Relaxed structures from a DFT study of the aqueous equilibrium [Zr(OH)(H2O)6]³⁺ + H2O ⇌ [Zr(OH)2(H2O)6]²⁺ + H⁺

They can include metastable forms and fragments. Learned potentials proposed many of the starting structures.

A dissolved species (15 H, 8 O and 1 Zr atoms, charge +3, singlet), relaxed in B3LYP-D4 in a continuum of water:
24
pbc="F F F"
Zr -0.27 -0.043 -0.006
O 1.249 1.435 -1.057
O -0.182 -0.7 -2.148
O -0.233 -2.336 -0.155
O -0.231 -0.843 2.136
O -0.118 1.741 1.343
O 1.844 -0.666 0.533
O -1.344 1.574 -1.183
O -2.189 -0.344 0.277
H -1.045 -0.728 2.655
H 0.455 1.719 2.129
H -0.985 -2.732 -0.627
H -2.553 -1.109 0.748
H 1.879 1.916 -0.494
H 0.432 -1.398 -2.434
H -0.876 2.399 -1.395
H 2.583 -0.433 -0.054
H -0.196 -2.783 0.709
H 0.511 -0.638 2.73
H -0.058 2.637 0.968
H -0.227 -0.041 -2.861
H 2.05 -1.534 0.919
H 1.757 1.107 -1.819
H -2.251 1.801 -0.915

A dissolved species (13 H, 7 O and 1 Zr atoms, charge +3, singlet), relaxed in B3LYP-D4 in a continuum of water:
21
pbc="F F F"
Zr 0.155 -0.13 0.323
O 2.15 0.926 0.077
O -1.914 0.098 1.18
O -0.678 0.755 -1.592
O 0.817 -0.956 1.883
O -0.039 1.986 1.043
O -1.012 -1.99 -0.252
O 1.338 -1.317 -1.176
H 2.294 1.484 -0.707
H 2.961 0.402 0.201
H -2.162 0.773 1.835
H -2.708 -0.112 0.659
H -0.703 0.299 -2.449
H -1.334 1.471 -1.62
H 1.133 -1.423 2.668
H -0.839 2.524 0.914
H 0.726 2.586 1.021
H -1.588 -1.951 -1.036
H -1.519 -2.443 0.444
H 1.973 -0.901 -1.783
H 0.95 -2.083 -1.633

A dissolved species (15 H, 8 O and 1 Zr atoms, charge +3, singlet), relaxed in B3LYP-D4 in a continuum of water:
24
pbc="F F F"
Zr -0.164 -0.05 0.218
O -1.413 -1.924 -0.048
O -1.284 -0.199 1.824
O 0.352 -1.168 -1.807
O -1.736 0.588 -1.243
O 1.296 0.772 1.767
O 1.49 1.086 -0.841
O 1.228 -1.726 0.755
O -0.656 2.182 0.479
H -1.522 -2.318 -0.93
H -2.266 -1.972 0.415
H -1.314 0.473 2.522
H 1.258 -1.501 -1.919
H 0.115 -0.736 -2.644
H -1.674 1.441 -1.705
H -2.13 -0.051 -1.86
H 1.159 0.484 2.686
H 2.255 0.747 1.607
H 1.564 1.046 -1.809
H 1.766 1.979 -0.571
H 2.176 -1.567 0.895
H 1.139 -2.596 0.331
H -0.074 2.639 1.11
H -1.565 2.372 0.768

A dissolved species (13 H, 7 O and 1 Zr atoms, charge +3, singlet), relaxed in B3LYP-D4 in a continuum of water:
21
pbc="F F F"
Zr -0.348 0.126 -0.041
O 0.815 1.677 -1.168
O -0.342 -0.513 -2.22
O -0.97 -2.044 -0.14
O -2.074 0.842 -0.292
O -0.662 -0.635 2.051
O 0.167 1.833 1.358
O 1.74 -0.706 0.209
H -0.157 -0.298 2.81
H 1.352 1.473 -1.953
H 0.421 -1.014 -2.559
H -2.945 1.229 -0.452
H 0.998 1.796 1.864
H -1.21 -2.406 -1.011
H 1.983 -1.5 0.713
H -1.016 -1.507 2.292
H -0.56 0.154 -2.895
H 1.242 2.412 -0.696
H -0.464 -2.734 0.324
H -0.521 2.142 1.973
H 2.551 -0.327 -0.166

A dissolved species (17 H, 9 O and 1 Zr atoms, charge +3, singlet), relaxed in B3LYP-D4 in a continuum of water:
27
pbc="F F F"
Zr 0.039 -0.183 -0.041
O 0.2 -2.028 -0.777
O -0.511 0.512 -2.152
O -0.824 -1.425 1.743
O -2.167 -0.846 -0.423
O 1.243 1.769 -0.291
O -1.413 1.679 0.05
O 2.011 -0.415 -1.365
O 0.085 0.928 2.076
O 1.82 -0.809 1.242
H -0.335 -2.762 -0.442
H 0.124 1.092 -2.607
H -0.717 -0.205 -2.775
H -0.19 -2.016 2.184
H -1.591 -1.971 1.503
H -2.864 -0.2 -0.622
H -2.286 -1.582 -1.046
H 2.161 1.811 0.024
H 0.802 2.583 0.005
H -2.023 1.786 0.798
H -1.909 1.907 -0.754
H 1.923 -1.227 -1.893
H 2.258 0.294 -1.981
H -0.558 0.586 2.719
H 0.041 1.896 2.125
H 2.046 -0.191 1.958
H 2.634 -0.982 0.739

A dissolved species with 12 outer waters (39 H, 20 O and 1 Zr atoms, charge +3, singlet), relaxed in B3LYP-D4 in a continuum of water:
60
pbc="F F F"
Zr -0.38 0.059 1.06
O -1.846 -1.646 0.99
O -1.557 0.17 2.687
O 0.081 -1.219 -0.827
O -1.825 0.786 -0.464
O 1.176 0.819 2.605
O 1.425 0.857 -0.067
O 0.806 -1.712 1.747
O -0.543 2.296 1.259
H -2.13 -2.23 0.221
H -2.58 -1.575 1.619
H -1.487 0.958 3.244
H 0.123 -2.2 -0.785
H -0.124 -0.91 -1.743
H -1.494 1.491 -1.07
H -2.3 0.14 -1.06
H 0.872 0.766 3.525
H 2.054 0.354 2.578
H 1.66 0.276 -0.808
H 1.526 1.797 -0.388
H 1.769 -1.572 1.94
H 0.719 -2.549 1.216
H 0.214 2.876 1.504
H -1.204 2.877 0.796
O 3.27 -0.842 2.369
H 3.928 -0.705 1.67
H 3.765 -1.163 3.167
O -5.247 0.02 -3.514
H -5.371 -0.32 -4.414
H -5.341 0.982 -3.602
O -0.69 2.559 -2.243
H 0.14 2.95 -1.878
H -0.971 3.132 -2.973
O 4.507 -1.721 4.611
H 5.047 -2.517 4.477
H 5.119 -1.074 4.996
O 1.6 3.361 -0.953
H 2.419 3.619 -1.403
H 1.591 3.841 -0.091
O -0.419 -0.054 -3.23
H -0.398 0.903 -2.997
H 0.162 -0.165 -3.997
O 0.474 -3.754 0.024
H -0.238 -4.389 0.191
H 1.27 -4.286 -0.233
O 1.398 4.19 1.646
H 2.185 4.049 2.197
H 1.04 5.049 1.922
O -2.909 -0.775 -2.337
H -3.726 -0.468 -2.801
H -2.148 -0.592 -2.93
O -2.121 4.004 -0.067
H -1.854 3.707 -0.957
H -3.076 3.838 -0.024
O -2.686 -3.106 -1.019
H -1.975 -3.642 -1.404
H -2.805 -2.34 -1.638
O 2.674 -5.191 -0.674
H 2.995 -4.991 -1.568
H 3.435 -5.017 -0.097

A dissolved species with 12 outer waters (39 H, 20 O and 1 Zr atoms, charge +3, singlet), relaxed in B3LYP-D4 in a continuum of water:
60
pbc="F F F"
Zr -0.242 -0.529 0.255
O -1.449 -2.545 0.201
O -1.422 -0.61 1.888
O -0.037 -1.633 -1.791
O -1.939 0.151 -1.014
O 1.23 0.342 1.784
O 1.3 0.557 -0.894
O 1.287 -2.09 0.673
O -0.648 1.766 0.607
H -2.092 -2.554 -0.555
H -1.994 -2.475 1.005
H -1.924 0.176 2.186
H 0.489 -2.465 -1.805
H 0.241 -1.086 -2.562
H -1.76 0.833 -1.723
H -2.452 -0.579 -1.441
H 1.014 0.034 2.705
H 2.181 0.108 1.625
H 1.262 0.552 -1.884
H 1.717 1.416 -0.615
H 2.205 -1.737 0.797
H 1.364 -2.851 0.033
H 0.073 2.023 1.209
H -1.487 1.915 1.134
O 0.733 0.315 -3.494
H -0.026 0.945 -3.548
H 1.251 0.401 -4.307
O -2.551 3.573 4.299
H -1.897 4.276 4.156
H -2.265 3.139 5.119
O 2.45 2.922 -0.429
H 2.516 3.206 0.497
H 1.679 3.412 -0.796
O 3.587 -0.706 1.065
H 4.009 -0.126 0.376
H 4.283 -0.942 1.697
O -0.678 -5.311 -0.018
H -1.341 -5.775 -0.552
H -1.054 -4.421 0.139
O -3.165 -2.136 -1.854
H -4.119 -2.273 -1.741
H -2.95 -2.492 -2.731
O -2.749 1.858 2.2
H -3.645 1.948 1.843
H -2.687 2.486 2.965
O 1.296 -3.943 -1.238
H 0.665 -4.634 -0.912
H 2.096 -4.396 -1.546
O -1.368 1.923 -2.949
H -0.959 2.704 -2.499
H -2.087 2.265 -3.501
O 0.277 -0.761 4.038
H -0.494 -0.836 3.425
H -0.018 -0.173 4.749
O 4.611 1.034 -0.753
H 4.662 0.682 -1.655
H 3.937 1.742 -0.798
O -0.073 3.689 -1.322
H -0.448 4.568 -1.156
H -0.396 3.117 -0.588

A dissolved species with 12 outer waters (39 H, 20 O and 1 Zr atoms, charge +3, singlet), relaxed in B3LYP-D4 in a continuum of water:
60
pbc="F F F"
Zr -0.1 -0.672 -0.213
O -1.391 -2.517 -0.872
O -1.459 -0.979 1.181
O 0.696 -1.521 -2.259
O -1.592 0.158 -1.685
O 1.192 -0.229 1.561
O 1.583 0.613 -1.129
O 1.123 -2.497 0.231
O -0.523 1.513 0.215
H -1.745 -2.492 -1.791
H -2.16 -2.549 -0.28
H -1.7 -0.384 1.925
H 0.756 -2.498 -2.335
H 0.373 -1.182 -3.13
H -1.206 0.884 -2.239
H -1.992 -0.488 -2.319
H 0.844 0.273 2.345
H 2.167 -0.062 1.522
H 2.225 0.088 -1.633
H 2.089 1.327 -0.645
H 2.116 -2.367 0.33
H 1.024 -3.246 -0.402
H 0.042 2.082 0.793
H -1.458 1.769 0.407
O 3.748 -2.219 0.406
H 3.915 -1.303 0.727
H 4.144 -2.257 -0.478
O 3.858 0.294 1.474
H 3.75 1.168 1.028
H 4.286 0.468 2.326
O 0.292 1.218 3.637
H 0.563 1.004 4.542
H -0.695 1.101 3.59
O -0.237 -0.534 -4.625
H -0.173 0.409 -4.353
H 0.317 -0.632 -5.414
O -2.292 0.819 3.134
H -2.682 1.433 2.475
H -3.003 0.589 3.778
O 0.958 -4.237 -1.894
H 1.743 -4.741 -2.16
H 0.208 -4.843 -2.002
O 0.929 3.133 1.857
H 0.555 4.01 2.032
H 0.771 2.588 2.667
O -3.042 2.297 0.898
H -3.781 1.928 0.389
H -3.181 3.258 0.891
O -2.319 -1.831 -3.377
H -3.188 -1.91 -3.798
H -1.696 -1.504 -4.063
O -0.062 1.806 -3.177
H -0.104 2.767 -3.294
H 0.663 1.634 -2.542
O 2.942 2.481 0.186
H 3.349 3.217 -0.295
H 2.284 2.871 0.815
O -4.183 0.105 4.998
H -4.654 0.852 5.4
H -4.886 -0.464 4.645

A dissolved species with 12 outer waters (39 H, 20 O and 1 Zr atoms, charge +3, singlet), relaxed in B3LYP-D4 in a continuum of water:
60
pbc="F F F"
Zr -0.35 -0.311 0.447
O -1.483 -2.3 0.164
O -1.555 -0.512 2.09
O 0.144 -1.278 -1.634
O -2.098 0.213 -0.833
O 0.978 0.432 2.169
O 1.332 0.882 -0.471
O 1.116 -1.893 0.848
O -0.849 1.837 0.697
H -1.82 -2.436 -0.745
H -2.246 -2.468 0.775
H -1.627 0.265 2.663
H 1.11 -1.335 -1.794
H -0.248 -0.882 -2.454
H -1.964 0.991 -1.443
H -2.486 -0.515 -1.382
H 0.966 -0.18 2.943
H 1.91 0.714 2.011
H 1.99 0.364 -0.998
H 1.148 1.725 -0.962
H 2.084 -1.686 0.961
H 1.064 -2.764 0.362
H -0.22 2.557 0.943
H -1.782 2.155 0.835
O 3.729 -1.345 0.885
H 4.366 -1.932 1.32
H 3.848 -0.45 1.28
O 1.106 -4.265 -0.367
H 1.519 -4.205 -1.244
H 0.194 -4.544 -0.546
O 3.588 1.221 1.826
H 4.05 1.532 2.62
H 3.752 1.897 1.148
O -2.77 -1.916 -2.355
H -3.68 -2.107 -2.628
H -2.321 -1.527 -3.135
O -1.07 -0.278 -3.843
H -0.594 -0.256 -4.686
H -1.234 0.66 -3.589
O 0.766 3.254 -1.613
H 0.806 3.735 -0.756
H 1.412 3.681 -2.196
O -3.341 2.714 1.016
H -3.957 2.105 0.58
H -3.633 2.738 1.941
O -1.546 2.143 -2.601
H -2.206 2.805 -2.857
H -0.756 2.644 -2.283
O 0.271 -1.4 4.086
H 0.676 -2.272 3.962
H -0.493 -1.387 3.472
O 0.836 3.921 1.079
H 1.684 3.72 1.509
H 0.494 4.704 1.538
O -3.37 -2.457 2.098
H -4.251 -2.153 1.83
H -2.852 -1.633 2.285
O 2.904 -0.946 -1.694
H 3.558 -0.784 -2.39
H 3.403 -1.193 -0.881

A dissolved species with 12 outer waters (37 H, 19 O and 1 Zr atoms, charge +3, singlet), relaxed in B3LYP-D4 in a continuum of water:
57
pbc="F F F"
Zr -1.475 0.767 0.057
O -0.261 2.501 -0.722
O -1.575 0.708 -2.179
O -2.169 -1.281 -0.585
O -3.233 1.533 0.097
O -1.669 -0.464 1.887
O -0.862 2.071 1.757
O 0.517 -0.212 -0.093
H -0.882 -0.491 2.499
H 0.472 2.361 -1.394
H -0.783 0.285 -2.616
H -4.129 1.889 0.086
H 0.093 2.022 2.043
H -2.335 -1.354 -1.538
H 0.734 -1.047 0.404
H -2.126 -1.35 1.968
H -1.758 1.568 -2.654
H 0.084 3.112 -0.052
H -1.665 -2.103 -0.311
H -1.423 2.032 2.584
H 1.347 0.34 -0.045
O -2.15 3 -3.405
H -1.527 3.7 -3.151
H -2.093 2.96 -4.373
O 1.388 -2.297 1.333
H 2.323 -2.125 1.081
H 1.232 -1.821 2.181
O -2.688 -2.89 2.248
H -2.127 -3.325 1.568
H -3.601 -3.022 1.95
O 0.702 -0.41 -2.991
H 0.854 -0.813 -2.118
H 0.841 -1.113 -3.673
O 3.906 -1.455 0.374
H 4.187 -1.947 -0.414
H 4.663 -1.51 0.98
O -0.86 -3.437 0.26
H 0.026 -3.165 0.598
H -0.713 -4.187 -0.337
O 1.694 1.759 2.444
H 2.206 1.622 1.611
H 2.17 2.43 2.958
O 0.589 -0.595 3.345
H 0.581 -0.707 4.307
H 1.069 0.248 3.166
O 1.07 -2.252 -4.962
H 1.871 -2.792 -4.865
H 0.349 -2.897 -5.042
O 1.758 2.014 -2.369
H 1.964 2.623 -3.093
H 1.481 1.162 -2.788
O -2.428 1.998 3.908
H -2.053 2.418 4.698
H -2.583 1.076 4.167
O 2.829 1.098 0.048
H 2.784 1.481 -0.853
H 3.38 0.284 0.016

A dissolved species with 12 outer waters (37 H, 19 O and 1 Zr atoms, charge +3, singlet), relaxed in B3LYP-D4 in a continuum of water:
57
pbc="F F F"
Zr 0.206 -0.263 -0.376
O 1.877 0.706 -1.44
O 0.567 -1.388 -2.281
O 0.047 -2.42 0.043
O -1.468 0.283 -1.317
O -1.104 -0.31 1.407
O 0.168 1.865 0.353
O 1.79 -0.472 1.146
H -0.854 0.026 2.309
H 1.862 0.716 -2.435
H -0.043 -2.134 -2.501
H -2.022 1.014 -0.976
H 0.571 2.115 1.227
H -0.36 -2.995 -0.655
H 1.59 -0.962 2.004
H -1.852 -0.957 1.495
H 0.78 -0.871 -3.101
H 2.323 1.538 -1.128
H -0.23 -2.79 0.93
H -0.744 2.252 0.337
H 2.476 0.221 1.345
O -2.427 2.578 0.053
H -2.688 3.422 -0.348
H -3.005 2.471 0.825
O 3.542 1.475 1.705
H 4.439 1.302 2.027
H 3.627 2.015 0.884
O 1.453 0.386 -4.048
H 2.137 0.186 -4.705
H 0.824 1.029 -4.47
O -0.336 2.153 -5.033
H -1.082 1.718 -5.476
H 0.018 2.767 -5.698
O 1.168 -1.705 3.398
H 0.654 -0.953 3.766
H 0.484 -2.354 3.127
O -0.316 0.595 3.801
H 0.243 1.374 3.561
H -0.952 0.898 4.465
O -1.161 -3.428 -2.119
H -2.051 -3.035 -1.943
H -1.292 -4.308 -2.502
O -0.827 -3.403 2.348
H -1.754 -3.113 2.186
H -0.849 -4.37 2.413
O -3.085 -2.127 1.46
H -3.917 -1.899 1.902
H -3.269 -2.106 0.487
O 3.239 2.871 -0.629
H 2.739 3.694 -0.51
H 3.975 3.097 -1.221
O 1.267 2.514 2.729
H 1.306 3.452 2.971
H 2.197 2.231 2.551
O -3.202 -1.869 -1.265
H -2.646 -1.052 -1.35
H -4.03 -1.682 -1.732

A dissolved species with 12 outer waters (37 H, 19 O and 1 Zr atoms, charge +3, singlet), relaxed in B3LYP-D4 in a continuum of water:
57
pbc="F F F"
Zr -1.273 -0.178 -0.282
O -0.173 1.446 -1.324
O -1.498 -0.575 -2.5
O -1.692 -2.327 -0.604
O -3.049 0.536 -0.272
O -1.527 -1.129 1.784
O -0.723 1.364 1.24
O 0.881 -0.964 -0.164
H -0.834 -0.911 2.468
H 0.292 1.298 -2.193
H -0.723 -1.075 -2.856
H -3.915 0.943 -0.159
H 0.181 1.342 1.662
H -1.848 -2.771 -1.485
H 1.097 -1.666 0.509
H -1.627 -2.104 1.846
H -1.642 0.187 -3.131
H 0.367 2.125 -0.84
H -1.495 -3.029 0.071
H -1.38 1.52 1.977
H 1.626 -0.303 -0.137
O 0.97 -1.635 -2.939
H 1.293 -2.494 -3.25
H 1.102 -1.619 -1.968
O -1.104 -3.829 1.494
H -0.14 -3.707 1.659
H -1.336 -4.739 1.732
O 1.682 1.366 2.455
H 1.764 2.34 2.557
H 2.276 1.126 1.71
O 0.491 -0.809 3.523
H 0.969 0.03 3.32
H 0.372 -0.841 4.484
O -2.528 1.777 3.153
H -2.759 0.933 3.573
H -2.218 2.338 3.881
O -2.168 -3.642 -2.864
H -2.195 -3.042 -3.628
H -1.465 -4.276 -3.077
O 2.847 0.839 0.01
H 3.748 0.694 -0.314
H 2.571 1.738 -0.286
O 1.669 4.131 2.267
H 2.417 4.691 2.529
H 0.881 4.582 2.611
O -1.608 1.349 -4.348
H -1.946 2.21 -4.056
H -0.631 1.432 -4.308
O 1.072 1.007 -3.663
H 1.935 1.423 -3.807
H 1.237 0.041 -3.564
O 1.367 -2.741 1.799
H 1.194 -2.131 2.557
H 2.257 -3.101 1.932
O 1.583 3.235 -0.351
H 1.591 3.643 0.547
H 1.765 3.952 -0.978

A dissolved species with 12 outer waters (37 H, 19 O and 1 Zr atoms, charge +3, singlet), relaxed in B3LYP-D4 in a continuum of water:
57
pbc="F F F"
Zr -0.213 -0.717 0.721
O 0.684 1.152 -0.039
O -0.182 -1.229 -1.444
O -0.147 -2.923 0.661
O -1.915 0.171 0.237
O -1.528 -1.47 2.41
O 0.525 0.174 2.582
O 2.007 -1.159 0.671
H -1.791 -0.778 3.075
H 1.313 1.161 -0.809
H 0.356 -2.02 -1.717
H -2.044 0.697 -0.585
H 1.422 0.606 2.61
H -1.046 -3.387 0.571
H 2.556 -0.5 1.166
H -2.335 -1.936 2.136
H -0.145 -0.546 -2.176
H 0.159 1.995 -0.037
H 0.438 -3.309 -0.031
H -0.096 0.53 3.267
H 2.485 -1.318 -0.189
O 3.034 0.86 2.182
H 3.234 1.661 1.631
H 3.741 0.788 2.84
O -0.864 3.347 0.063
H -1.479 3.167 0.813
H -0.517 4.243 0.19
O 3.263 -1.442 -1.682
H 3.013 -0.544 -2.012
H 4.231 -1.465 -1.652
O 3.491 2.956 0.519
H 2.759 2.946 -0.118
H 3.446 3.834 0.931
O -2.579 2.226 1.915
H -3.516 2.466 1.848
H -2.461 1.431 1.334
O 1.341 -3.391 -1.66
H 1.28 -4.051 -2.367
H 2.18 -2.896 -1.8
O -1.679 0.703 3.964
H -1.941 0.864 4.883
H -2.122 1.383 3.398
O -0.18 0.63 -3.334
H -0.45 0.366 -4.227
H -0.91 1.192 -2.966
O -2.475 -4.016 0.26
H -2.753 -3.431 -0.49
H -3.129 -3.876 0.962
O -2.074 1.938 -1.946
H -1.698 2.642 -1.367
H -2.899 2.293 -2.309
O 2.244 1.043 -2.217
H 2.767 1.812 -2.489
H 1.469 0.998 -2.827
O -2.82 -2.339 -1.867
H -1.962 -1.882 -1.743
H -3.488 -1.648 -1.738
